Relaxed structures from a DFT study of these cases:
- tris(tert-butoxy)(hydroxy)silane adsorbed on amorphous SiO2 with 4.1 OH per nm²
- the reaction Si(OH)(OtBu)3 → C12H27O4Si* + H* (by O-H scission, opening one of the surface's Si-O bonds; Si(OH)(OtBu)3 = tris(tert-butoxy)(hydroxy)silane) on amorphous SiO2 with 4.1 OH per nm²
- the reaction O-H* + Si(OH)(OtBu)3 → O-Si(OH)(OtBu)2* + tBuOH (Si(OH)(OtBu)3 = tris(tert-butoxy)(hydroxy)silane) on amorphous SiO2 with 4.1 OH per nm²
- the reaction OH* + Si(OH)(OtBu)3 → C12H27O4Si* + H2O (Si(OH)(OtBu)3 = tris(tert-butoxy)(hydroxy)silane) on amorphous SiO2 with 4.1 OH per nm²
- the reaction O-H* + Si(OH)(OtBu)3 → O-Si(OtBu)3* + H2O (Si(OH)(OtBu)3 = tris(tert-butoxy)(hydroxy)silane) on amorphous SiO2 with 4.1 OH per nm²

They can include metastable forms and reference structures, such as a clean host or a free molecule. Learned potentials proposed many of the starting structures, and made any amorphous part.

A slab (C12H40O64Si30), relaxed in r2SCAN+rVV10 with the first 34 atoms held:
146
Lattice="12.0481 0 0 -0.1842 12.0409 0 0 0 32.5" pbc="T T F"
H 6.495 8.504 6
H 1.397 2.37 6.221
H 5.891 4.253 6.189
H 11.44 11.547 6.236
O 0.269 11.59 6.618
O 0.771 2.226 6.933
O 8.161 3.645 7.092
H 10.634 4.226 7.212
Si 6.606 3.958 7.436
Si 6.571 8.685 7.449
Si 0.771 0.764 7.654
O 7.192 10.182 7.744
H 2.94 4.14 7.884
Si 9.444 3.98 8.027
O 5.941 2.668 8.148
O 7.549 7.546 8.092
O 5.076 8.57 8.086
O 2.237 0.405 8.21
O 6.488 5.182 8.481
O 9.145 0.083 8.704
O 11.695 0.874 8.784
O 9.067 5.368 8.81
O 3.884 10.753 8.875
O 9.703 2.679 8.951
Si 7.654 6.183 8.968
Si 7.948 10.878 9
Si 3.326 0.06 9.346
Si 10.2 1.178 9.301
Si 4.285 9.267 9.312
O 8.806 9.659 9.647
O 2.968 8.441 9.835
O 6.863 11.426 10.101
O 5.329 9.28 10.562
O 2.308 11.819 10.685
Si 3.023 4.295 9.33
O 3.013 5.891 9.461
O 4.468 1.167 9.662
Si 5.37 2.514 9.672
O 4.393 3.752 9.988
O 1.823 3.583 10.159
O 7.309 6.417 10.533
Si 2.848 7.019 10.573
O 6.522 2.616 10.823
O 10.354 1.094 10.899
Si 9.196 9.466 11.215
O 1.404 6.777 11.275
O 11.728 3.283 11.523
O 10.684 9.98 11.505
O 4.129 7.03 11.581
Si 1.292 3.311 11.665
O 8.994 7.95 11.705
Si 7.115 11.49 11.705
O 9.041 3.188 11.752
Si 10.45 2.372 11.898
Si 4.958 8.402 11.91
O 7.98 0.859 12.03
Si 7.619 2.43 12.011
Si 7.647 7.079 11.961
Si 2.006 0.278 12.141
O 8.178 10.354 12.101
O 1.941 1.918 12.242
O 0.331 11.78 12.362
O 6.402 7.998 12.491
O 1.681 4.567 12.652
Si 1.161 6.121 12.745
O 5.875 11.337 12.734
O 3.968 9.264 12.846
Si 11.429 10.567 12.813
O 7.915 6.041 13.163
O 11.699 6.16 13.339
O 2.758 11.625 13.276
O 10.722 1.842 13.384
O 0.251 9.318 13.359
O 7.175 2.743 13.536
O 1.963 7.168 13.711
O 10.379 11.217 13.881
Si 3.373 10.278 13.958
Si 1.175 8.449 14.371
Si 5.971 11.284 14.385
Si 10.368 0.702 14.474
H 3.531 4.45 14.609
H 8.043 10.457 14.607
Si 8.237 6.474 14.713
O 9.687 7.226 14.691
O 8.806 0.913 14.834
H 5.114 5.187 14.83
Si 11.172 6.613 14.835
Si 7.455 1.835 14.886
O 2.298 9.485 14.89
O 7.137 10.254 14.869
O 4.583 10.684 14.932
O 6.273 0.729 14.973
H 1.88 2.922 14.959
H 7.026 8.342 15.124
H 4.88 3.483 15.259
C 4.411 4.468 15.258
O 7.094 7.402 15.355
O 0.146 7.756 15.423
O 1.205 3.05 15.632
O 8.372 5.139 15.632
O 11.355 0.872 15.733
H 11.939 1.65 15.736
O 11.038 5.34 15.812
H 9.306 4.977 15.884
H 7.629 3.703 16.046
H 2.024 0.29 16.145
H 2.324 6.071 16.104
O 7.399 2.76 16.184
H 3.845 6.965 16.23
H 3.535 1.164 16.532
H 11.723 5.021 16.458
C 4.038 4.872 16.678
C 3.246 6.17 16.681
C 2.816 0.42 16.887
H 3.165 11.515 16.982
Si 1.712 3.339 17.177
H 5.935 5.767 17.174
O 3.25 3.799 17.262
H 5.804 4.045 17.588
O 0.632 4.484 17.639
C 5.269 4.994 17.56
H 2.987 6.466 17.698
H 0.241 11.708 17.963
O 1.472 2.052 18.114
C 2.225 0.816 18.232
H 10.94 6.404 18.232
H 0.554 6.945 18.514
H 4.972 5.261 18.576
H 10.299 4.024 18.668
C 1.037 11.816 18.7
H 1.528 10.851 18.836
H 4.003 1.824 18.93
C 11.8 6.311 18.895
C 0.211 4.864 18.993
C 3.323 1.039 19.263
H 3.895 0.122 19.412
H 11.454 2.908 19.418
C 11.116 3.943 19.388
H 2.214 5.378 19.637
H 0.779 0.078 19.651
H 11.509 6.673 19.882
H 1.739 3.711 20.013
C 1.387 4.741 19.952
H 2.887 1.333 20.219
H 10.734 4.22 20.372
H 1.073 5.054 20.949

A slab (C12H40O64Si30), relaxed in r2SCAN+rVV10 with the first 34 atoms held:
146
Lattice="12.0481 0 0 -0.1842 12.0409 0 0 0 32.5" pbc="T T F"
H 6.495 8.504 6
H 1.397 2.37 6.221
H 5.891 4.253 6.189
H 11.44 11.547 6.236
O 0.269 11.59 6.618
O 0.771 2.226 6.933
O 8.161 3.645 7.092
H 10.634 4.226 7.212
Si 6.606 3.958 7.436
Si 6.571 8.685 7.449
Si 0.771 0.764 7.654
O 7.192 10.182 7.744
H 2.94 4.14 7.884
Si 9.444 3.98 8.027
O 5.941 2.668 8.148
O 7.549 7.546 8.092
O 5.076 8.57 8.086
O 2.237 0.405 8.21
O 6.488 5.182 8.481
O 9.145 0.083 8.704
O 11.695 0.874 8.784
O 9.067 5.368 8.81
O 3.884 10.753 8.875
O 9.703 2.679 8.951
Si 7.654 6.183 8.968
Si 7.948 10.878 9
Si 3.326 0.06 9.346
Si 10.2 1.178 9.301
Si 4.285 9.267 9.312
O 8.806 9.659 9.647
O 2.968 8.441 9.835
O 6.863 11.426 10.101
O 5.329 9.28 10.562
O 2.308 11.819 10.685
Si 3.023 4.295 9.329
O 3.013 5.891 9.46
O 4.468 1.167 9.662
Si 5.37 2.514 9.672
O 4.394 3.752 9.988
O 1.823 3.582 10.159
O 7.309 6.417 10.533
Si 2.848 7.019 10.572
O 6.523 2.616 10.823
O 10.354 1.094 10.899
Si 9.196 9.466 11.215
O 1.403 6.776 11.274
O 11.728 3.282 11.523
O 10.684 9.98 11.506
O 4.129 7.029 11.581
Si 1.292 3.31 11.665
O 8.994 7.95 11.705
Si 7.115 11.49 11.705
O 9.041 3.188 11.753
Si 10.45 2.372 11.899
Si 4.958 8.402 11.909
O 7.98 0.859 12.03
Si 7.619 2.43 12.011
Si 7.647 7.079 11.96
Si 2.006 0.278 12.141
O 8.178 10.354 12.102
O 1.941 1.917 12.242
O 0.331 11.78 12.362
O 6.402 7.998 12.491
O 1.682 4.567 12.652
Si 1.161 6.121 12.744
O 5.874 11.336 12.734
O 3.967 9.263 12.845
Si 11.429 10.567 12.814
O 7.915 6.041 13.163
O 11.7 6.159 13.338
O 2.758 11.625 13.277
O 10.723 1.841 13.385
O 0.251 9.318 13.36
O 7.174 2.742 13.536
O 1.963 7.168 13.709
O 10.379 11.217 13.882
Si 3.373 10.277 13.958
Si 1.175 8.448 14.371
Si 5.971 11.283 14.384
Si 10.368 0.702 14.475
H 3.545 4.443 14.602
H 8.043 10.454 14.604
Si 8.238 6.472 14.712
O 9.688 7.225 14.691
O 8.805 0.912 14.833
H 5.129 5.18 14.824
Si 11.173 6.613 14.835
Si 7.454 1.834 14.886
O 2.298 9.484 14.891
O 7.137 10.254 14.868
O 4.584 10.682 14.931
O 6.273 0.728 14.973
H 1.878 2.926 14.958
H 7.026 8.339 15.126
H 4.892 3.479 15.261
C 4.424 4.464 15.253
O 7.094 7.399 15.357
O 0.147 7.755 15.423
O 1.206 3.052 15.633
O 8.374 5.135 15.63
O 11.353 0.873 15.735
H 11.938 1.65 15.738
O 11.04 5.339 15.812
H 9.308 4.975 15.883
H 7.63 3.701 16.046
H 2.333 6.07 16.088
H 1.995 0.287 16.15
O 7.398 2.758 16.185
H 3.853 6.964 16.208
H 3.515 1.161 16.502
H 11.727 5.024 16.458
C 4.046 4.875 16.67
C 3.254 6.173 16.664
C 2.802 0.42 16.875
H 3.151 11.515 16.966
Si 1.719 3.346 17.176
H 5.942 5.772 17.168
O 3.257 3.804 17.256
H 5.81 4.052 17.591
O 0.641 4.493 17.638
C 5.275 5.001 17.555
H 2.995 6.477 17.68
H 0.248 11.717 18.002
O 1.482 2.061 18.117
C 2.238 0.825 18.23
H 10.958 6.421 18.227
H 0.574 6.955 18.509
H 4.974 5.273 18.569
H 10.306 4.044 18.67
C 1.059 11.828 18.723
H 4.03 1.837 18.886
C 11.817 6.325 18.891
H 1.552 10.864 18.854
C 0.223 4.877 18.992
C 3.356 1.054 19.237
H 3.931 0.137 19.378
H 11.459 2.924 19.418
C 11.124 3.961 19.389
H 2.229 5.381 19.633
H 0.82 0.096 19.681
H 11.527 6.691 19.877
H 1.743 3.719 20.015
C 1.398 4.751 19.951
H 2.94 1.352 20.201
H 10.743 4.239 20.373
H 1.086 5.07 20.947

A slab (C12H40O64Si30), relaxed in r2SCAN+rVV10 with the first 34 atoms held:
146
Lattice="12.0481 0 0 -0.1842 12.0409 0 0 0 32.5" pbc="T T F"
H 6.495 8.504 6
H 1.397 2.37 6.221
H 5.891 4.253 6.189
H 11.44 11.547 6.236
O 0.269 11.59 6.618
O 0.771 2.226 6.933
O 8.161 3.645 7.092
H 10.634 4.226 7.212
Si 6.606 3.958 7.436
Si 6.571 8.685 7.449
Si 0.771 0.764 7.654
O 7.192 10.182 7.744
H 2.94 4.14 7.884
Si 9.444 3.98 8.027
O 5.941 2.668 8.148
O 7.549 7.546 8.092
O 5.076 8.57 8.086
O 2.237 0.405 8.21
O 6.488 5.182 8.481
O 9.145 0.083 8.704
O 11.695 0.874 8.784
O 9.067 5.368 8.81
O 3.884 10.753 8.875
O 9.703 2.679 8.951
Si 7.654 6.183 8.968
Si 7.948 10.878 9
Si 3.326 0.06 9.346
Si 10.2 1.178 9.301
Si 4.285 9.267 9.312
O 8.806 9.659 9.647
O 2.968 8.441 9.835
O 6.863 11.426 10.101
O 5.329 9.28 10.562
O 2.308 11.819 10.685
Si 3.011 4.295 9.33
O 3.023 5.892 9.45
O 4.473 1.163 9.661
Si 5.361 2.517 9.665
O 4.379 3.745 9.989
O 1.804 3.598 10.158
O 7.328 6.411 10.542
Si 2.855 7.017 10.565
O 6.531 2.635 10.796
O 10.341 1.086 10.901
Si 9.192 9.472 11.218
O 1.412 6.785 11.261
O 10.68 9.99 11.501
O 11.73 3.255 11.553
O 4.136 7.027 11.574
Si 1.296 3.309 11.674
O 8.993 7.961 11.727
Si 7.105 11.493 11.703
O 9.05 3.181 11.77
Si 10.452 2.347 11.921
Si 4.957 8.4 11.909
O 7.954 0.87 12.031
Si 7.614 2.444 11.986
Si 7.65 7.08 11.973
Si 2.007 0.282 12.14
O 8.176 10.367 12.106
O 1.959 1.916 12.22
O 0.325 11.794 12.352
O 6.404 8.001 12.488
O 1.672 4.575 12.645
Si 1.157 6.125 12.726
O 5.859 11.339 12.727
Si 11.443 10.568 12.802
O 3.971 9.258 12.853
O 7.913 6.058 13.198
O 11.676 6.205 13.265
O 0.272 9.321 13.332
O 2.747 11.611 13.272
O 10.704 1.802 13.409
O 7.13 2.774 13.501
O 1.954 7.154 13.715
O 10.4 11.2 13.893
Si 3.357 10.267 13.959
Si 1.167 8.44 14.363
Si 5.93 11.308 14.375
Si 10.312 0.664 14.487
H 8.024 10.545 14.574
Si 8.206 6.514 14.743
O 8.728 0.889 14.773
Si 7.402 1.835 14.815
Si 11.225 6.55 14.811
O 9.716 7.113 14.798
O 6.199 0.769 14.947
O 2.29 9.472 14.893
O 7.134 10.33 14.88
O 4.562 10.69 14.938
H 7.13 8.516 15.078
O 7.167 7.581 15.34
O 0.124 7.764 15.404
O 11.404 5.186 15.634
O 8.111 5.199 15.696
O 11.161 0.799 15.844
H 7.519 3.751 15.894
O 7.459 2.783 16.12
H 10.869 1.526 16.428
H 11.554 5.132 16.596
H 8.526 5.269 16.588
H 1.776 4.76 16.705
H 8.995 2.754 16.896
H 0.863 2.477 17.09
O 9.898 2.795 17.286
H 9.495 7.573 17.273
C 1.924 4.904 17.776
H 7.172 6.827 17.837
H 2.953 4.633 18.016
H 1.78 5.96 18.011
C 1.057 2.586 18.158
O 9.117 5.09 18.23
O 11.67 4.554 18.265
H 10.862 7.118 18.313
C 9.809 7.407 18.304
H 2.061 2.206 18.358
Si 10.198 3.878 18.462
C 0.961 4.044 18.579
H 0.348 1.967 18.713
H 9.709 8.356 18.835
H 9.748 0.74 18.884
H 7.746 2.329 18.893
C 7.473 6.688 18.876
C 8.951 6.346 18.976
H 6.869 5.892 19.316
H 7.27 7.617 19.412
O 10.151 3.194 19.927
C 9.775 0.81 19.972
C 7.837 2.411 19.977
C 1.188 4.22 20.072
H 10.802 0.656 20.306
H 7.498 3.403 20.28
H 2.192 3.882 20.336
H 1.098 5.273 20.344
H 9.155 0.011 20.384
H 7.17 1.671 20.423
C 9.267 2.166 20.444
C 9.366 6.16 20.427
H 10.42 5.888 20.51
H 0.46 3.645 20.643
H 8.771 5.385 20.911
H 9.214 7.098 20.963
C 9.364 2.28 21.958
H 10.399 2.153 22.279
H 9.018 3.26 22.289
H 8.752 1.515 22.438

A slab (C12H40O64Si30), relaxed in r2SCAN+rVV10 with the first 34 atoms held:
146
Lattice="12.0481 0 0 -0.1842 12.0409 0 0 0 32.5" pbc="T T F"
H 6.495 8.504 6
H 1.397 2.37 6.221
H 5.891 4.253 6.189
H 11.44 11.547 6.236
O 0.269 11.59 6.618
O 0.771 2.226 6.933
O 8.161 3.645 7.092
H 10.634 4.226 7.212
Si 6.606 3.958 7.436
Si 6.571 8.685 7.449
Si 0.771 0.764 7.654
O 7.192 10.182 7.744
H 2.94 4.14 7.884
Si 9.444 3.98 8.027
O 5.941 2.668 8.148
O 7.549 7.546 8.092
O 5.076 8.57 8.086
O 2.237 0.405 8.21
O 6.488 5.182 8.481
O 9.145 0.083 8.704
O 11.695 0.874 8.784
O 9.067 5.368 8.81
O 3.884 10.753 8.875
O 9.703 2.679 8.951
Si 7.654 6.183 8.968
Si 7.948 10.878 9
Si 3.326 0.06 9.346
Si 10.2 1.178 9.301
Si 4.285 9.267 9.312
O 8.806 9.659 9.647
O 2.968 8.441 9.835
O 6.863 11.426 10.101
O 5.329 9.28 10.562
O 2.308 11.819 10.685
Si 3.026 4.298 9.328
O 3.034 5.895 9.44
O 4.469 1.165 9.66
Si 5.369 2.512 9.671
O 4.391 3.748 9.989
O 1.819 3.607 10.166
O 7.314 6.42 10.533
Si 2.861 7.014 10.561
O 6.525 2.614 10.817
O 10.344 1.092 10.902
Si 9.197 9.469 11.215
O 1.415 6.762 11.252
O 11.723 3.272 11.52
O 10.681 9.995 11.506
O 4.14 7.02 11.571
Si 1.287 3.311 11.667
O 8.998 7.954 11.71
Si 7.11 11.486 11.705
O 9.034 3.182 11.769
Si 10.444 2.367 11.906
Si 4.959 8.397 11.906
O 7.966 0.857 12.045
Si 7.607 2.429 12.017
Si 7.65 7.081 11.963
Si 2.008 0.279 12.143
O 8.178 10.355 12.101
O 1.943 1.919 12.232
O 0.328 11.794 12.368
O 6.404 8 12.491
O 1.649 4.566 12.669
Si 1.151 6.13 12.724
O 5.866 11.315 12.724
O 3.95 9.248 12.832
Si 11.421 10.584 12.816
O 7.916 6.041 13.164
O 11.675 6.193 13.281
O 2.761 11.616 13.271
O 10.726 1.851 13.4
O 0.24 9.335 13.362
O 7.136 2.75 13.532
O 1.945 7.17 13.699
O 10.361 11.235 13.88
Si 3.367 10.262 13.95
Si 1.158 8.449 14.366
Si 5.969 11.261 14.374
Si 10.341 0.712 14.484
H 8.047 10.428 14.564
Si 8.212 6.458 14.723
O 9.663 7.212 14.728
O 8.785 0.964 14.84
H 3.275 4.591 14.783
Si 11.153 6.608 14.79
Si 7.405 1.844 14.886
O 2.289 9.477 14.886
O 7.147 10.246 14.859
O 4.59 10.641 14.919
O 6.254 0.709 14.957
H 4.778 5.495 14.968
H 7.007 8.325 15.139
H 1.463 3.139 15.25
H 4.745 3.763 15.347
C 4.174 4.692 15.397
O 7.062 7.381 15.357
O 0.116 7.749 15.396
O 8.342 5.117 15.635
O 11.056 5.288 15.717
O 11.325 0.828 15.754
H 11.783 4.629 15.79
H 1.906 0.515 15.933
H 9.275 4.932 15.859
H 11.711 1.689 15.973
O 0.867 3.354 15.976
H 7.547 3.699 16.073
O 7.294 2.76 16.189
H 3.372 1.496 16.251
H 2.037 6.144 16.361
H 3.501 7.12 16.54
H 3.224 11.797 16.481
C 2.779 0.639 16.579
C 3.82 5.013 16.843
C 2.957 6.261 16.937
H 5.703 5.961 17.299
O 3.105 3.875 17.39
Si 1.574 3.41 17.511
H 10.275 3.575 17.505
H 5.65 4.223 17.655
C 5.079 5.152 17.684
H 0.438 11.559 17.82
C 2.35 0.788 18.031
H 2.682 6.464 17.973
O 1.492 1.948 18.183
O 0.634 4.439 18.31
H 10.565 5.97 18.269
H 11.025 2.255 18.432
H 1.895 10.717 18.384
C 10.564 3.242 18.504
C 1.319 11.641 18.459
H 4.143 1.835 18.629
H 4.816 5.369 18.72
H 4.196 0.084 18.897
C 3.558 0.969 18.939
H 9.654 3.148 19.098
C 11.513 4.245 19.15
C 10.863 5.616 19.256
H 0.992 11.764 19.493
H 11.565 6.333 19.684
H 9.979 5.567 19.894
H 3.232 1.114 19.97
H 0.425 2.784 20.416
C 11.983 3.754 20.511
H 0.641 4.465 20.942
H 11.135 3.652 21.19

A slab (C12H40O64Si30), relaxed in r2SCAN+rVV10 with the first 34 atoms held:
146
Lattice="12.0481 0 0 -0.1842 12.0409 0 0 0 32.5" pbc="T T F"
H 6.495 8.504 6
H 1.397 2.37 6.221
H 5.891 4.253 6.189
H 11.44 11.547 6.236
O 0.269 11.59 6.618
O 0.771 2.226 6.933
O 8.161 3.645 7.092
H 10.634 4.226 7.212
Si 6.606 3.958 7.436
Si 6.571 8.685 7.449
Si 0.771 0.764 7.654
O 7.192 10.182 7.744
H 2.94 4.14 7.884
Si 9.444 3.98 8.027
O 5.941 2.668 8.148
O 7.549 7.546 8.092
O 5.076 8.57 8.086
O 2.237 0.405 8.21
O 6.488 5.182 8.481
O 9.145 0.083 8.704
O 11.695 0.874 8.784
O 9.067 5.368 8.81
O 3.884 10.753 8.875
O 9.703 2.679 8.951
Si 7.654 6.183 8.968
Si 7.948 10.878 9
Si 3.326 0.06 9.346
Si 10.2 1.178 9.301
Si 4.285 9.267 9.312
O 8.806 9.659 9.647
O 2.968 8.441 9.835
O 6.863 11.426 10.101
O 5.329 9.28 10.562
O 2.308 11.819 10.685
Si 3.032 4.307 9.327
O 3.06 5.904 9.439
O 4.471 1.164 9.661
Si 5.371 2.512 9.672
O 4.391 3.745 9.99
O 1.82 3.636 10.173
O 7.316 6.418 10.535
Si 2.867 7.015 10.565
O 6.526 2.621 10.818
O 10.351 1.092 10.9
Si 9.199 9.47 11.214
O 1.425 6.733 11.257
O 11.726 3.28 11.521
O 10.688 9.987 11.493
O 4.137 7.035 11.585
Si 1.289 3.317 11.668
O 9.001 7.955 11.707
Si 7.115 11.492 11.705
O 9.043 3.187 11.757
Si 10.451 2.368 11.902
Si 4.965 8.408 11.914
O 7.973 0.864 12.031
Si 7.617 2.436 12.01
Si 7.654 7.083 11.963
Si 2.007 0.284 12.139
O 8.181 10.358 12.1
O 1.941 1.921 12.217
O 0.332 11.788 12.365
O 6.411 8.004 12.491
O 1.653 4.552 12.7
Si 1.166 6.122 12.741
O 5.873 11.335 12.733
Si 11.427 10.573 12.805
O 3.98 9.27 12.856
O 7.927 6.053 13.171
O 11.698 6.184 13.318
O 2.764 11.634 13.27
O 10.73 1.841 13.39
O 0.246 9.323 13.352
O 7.168 2.758 13.532
O 1.962 7.184 13.69
O 10.366 11.217 13.864
Si 3.376 10.29 13.958
Si 1.178 8.461 14.361
Si 5.965 11.293 14.383
Si 10.351 0.695 14.472
H 8.036 10.469 14.601
Si 8.25 6.487 14.719
O 9.706 7.226 14.704
O 8.785 0.91 14.809
Si 11.193 6.624 14.824
Si 7.444 1.845 14.877
H 1.286 3.339 14.866
O 2.295 9.499 14.882
O 7.133 10.268 14.874
O 4.576 10.704 14.942
O 6.263 0.742 14.962
H 7.054 8.368 15.122
O 7.126 7.431 15.366
O 0.157 7.767 15.42
O 8.388 5.148 15.64
H 3.525 6.899 15.637
H 11.951 1.579 15.737
O 1.121 2.855 15.683
H 5.238 5.074 15.679
O 11.293 0.856 15.758
O 11.117 5.315 15.767
H 9.323 4.959 15.851
H 2.286 0.538 16.019
H 7.622 3.704 16.053
O 7.412 2.757 16.186
O 2.88 4.517 16.544
H 11.728 5.092 16.514
H 4.301 1.965 16.561
C 3.407 6.844 16.719
C 5.181 5.085 16.769
C 2.266 0.155 17.041
H 2.372 7.079 16.979
Si 1.724 3.527 17.065
H 5.458 4.099 17.138
H 5.899 5.818 17.137
H 2.63 11.253 17.061
C 3.776 5.454 17.208
H 4.061 7.591 17.172
H 1.044 12.003 17.316
H 4.933 0.61 17.488
H 10.345 3.041 17.497
C 4.313 1.505 17.551
O 0.553 4.439 17.785
C 2.911 1.14 18.004
O 2.097 2.344 18.086
H 10.135 5.483 18.113
H 4.782 2.197 18.252
H 11.494 2.005 18.357
C 10.85 2.881 18.451
C 3.631 5.357 18.72
C 11.649 4.108 18.859
C 10.75 5.329 19
H 2.629 5.653 19.032
H 3.822 4.34 19.068
H 10.087 2.665 19.201
H 4.35 6.023 19.2
H 11.351 6.224 19.168
C 2.921 0.58 19.418
H 3.339 11.712 19.461
H 1.905 0.339 19.736
H 10.083 5.195 19.852
H 3.341 1.309 20.112
H 1.059 3.047 20.057
C 0.366 3.88 20.154
H 0.923 4.776 20.431
H 11.706 3.658 20.954

A slab (C12H40O64Si30), relaxed in r2SCAN+rVV10 with the first 34 atoms held:
146
Lattice="12.0481 0 0 -0.1842 12.0409 0 0 0 32.5" pbc="T T F"
H 6.495 8.504 6
H 1.397 2.37 6.221
H 5.891 4.253 6.189
H 11.44 11.547 6.236
O 0.269 11.59 6.618
O 0.771 2.226 6.933
O 8.161 3.645 7.092
H 10.634 4.226 7.212
Si 6.606 3.958 7.436
Si 6.571 8.685 7.449
Si 0.771 0.764 7.654
O 7.192 10.182 7.744
H 2.94 4.14 7.884
Si 9.444 3.98 8.027
O 5.941 2.668 8.148
O 7.549 7.546 8.092
O 5.076 8.57 8.086
O 2.237 0.405 8.21
O 6.488 5.182 8.481
O 9.145 0.083 8.704
O 11.695 0.874 8.784
O 9.067 5.368 8.81
O 3.884 10.753 8.875
O 9.703 2.679 8.951
Si 7.654 6.183 8.968
Si 7.948 10.878 9
Si 3.326 0.06 9.346
Si 10.2 1.178 9.301
Si 4.285 9.267 9.312
O 8.806 9.659 9.647
O 2.968 8.441 9.835
O 6.863 11.426 10.101
O 5.329 9.28 10.562
O 2.308 11.819 10.685
Si 3.012 4.296 9.33
O 3.027 5.893 9.449
O 4.473 1.162 9.661
Si 5.361 2.516 9.665
O 4.379 3.744 9.989
O 1.804 3.603 10.16
O 7.329 6.408 10.542
Si 2.856 7.017 10.565
O 6.53 2.635 10.799
O 10.34 1.084 10.901
Si 9.192 9.471 11.218
O 1.41 6.786 11.254
O 11.727 3.253 11.547
O 10.68 9.989 11.499
O 4.135 7.028 11.576
Si 1.292 3.312 11.674
O 8.995 7.96 11.725
Si 7.105 11.494 11.704
O 9.049 3.182 11.767
Si 10.45 2.347 11.919
Si 4.96 8.399 11.91
O 7.955 0.871 12.031
Si 7.615 2.445 11.987
Si 7.655 7.075 11.972
Si 2.005 0.285 12.138
O 8.175 10.365 12.106
O 1.958 1.919 12.219
O 0.323 11.798 12.349
O 6.407 7.995 12.483
O 1.657 4.58 12.647
Si 1.145 6.132 12.719
O 5.861 11.345 12.732
Si 11.442 10.569 12.798
O 3.978 9.259 12.856
O 7.928 6.052 13.194
O 11.661 6.231 13.247
O 0.275 9.327 13.331
O 2.744 11.61 13.27
O 10.702 1.804 13.409
O 7.136 2.777 13.504
O 1.948 7.154 13.711
O 10.398 11.199 13.888
Si 3.358 10.269 13.959
Si 1.166 8.442 14.361
Si 5.928 11.319 14.381
Si 10.312 0.662 14.484
H 8.021 10.563 14.604
Si 8.2 6.522 14.74
O 8.728 0.886 14.774
Si 7.409 1.841 14.82
Si 11.216 6.559 14.8
O 9.707 7.127 14.812
O 2.292 9.471 14.893
O 7.128 10.34 14.893
O 4.557 10.703 14.94
O 6.201 0.78 14.954
H 7.108 8.521 15.035
O 7.13 7.583 15.288
O 0.121 7.765 15.401
O 11.396 5.182 15.596
O 8.109 5.22 15.714
O 11.163 0.791 15.84
H 7.541 3.758 15.907
O 7.48 2.789 16.126
H 10.876 1.517 16.427
H 11.595 5.099 16.548
H 1.831 4.785 16.565
H 8.565 5.304 16.581
H 0.93 2.48 16.842
H 9.01 2.748 16.94
O 9.919 2.775 17.316
H 9.301 7.683 17.487
C 2.019 4.858 17.637
H 7.627 7.16 17.735
H 3.054 4.566 17.82
C 1.159 2.524 17.907
H 1.892 5.898 17.945
H 2.167 2.131 18.053
O 11.783 4.478 18.166
O 9.271 5.146 18.222
C 8.555 7.423 18.241
H 0.465 1.872 18.443
Si 10.292 3.881 18.449
C 1.077 3.953 18.416
H 8.367 8.313 18.845
H 8.046 1.931 18.924
H 10.283 0.738 19.005
C 9.048 6.29 19.121
H 11.112 6.944 19.091
H 7.089 5.535 19.614
C 10.344 6.678 19.818
O 10.234 3.272 19.948
C 1.353 4.042 19.91
C 8.097 2.078 20.004
C 10.291 0.862 20.089
H 2.364 3.689 20.12
C 7.985 5.884 20.13
H 1.271 5.077 20.247
H 7.573 2.999 20.257
H 11.325 0.909 20.432
H 10.717 5.867 20.445
H 7.572 1.246 20.477
C 9.539 2.122 20.495
H 0.643 3.435 20.472
H 10.157 7.542 20.458
H 9.637 12.024 20.536
H 8.356 5.091 20.779
H 7.715 6.741 20.75
C 9.585 2.313 22.004
H 10.619 2.385 22.343
H 9.064 3.229 22.289
H 9.109 1.472 22.51
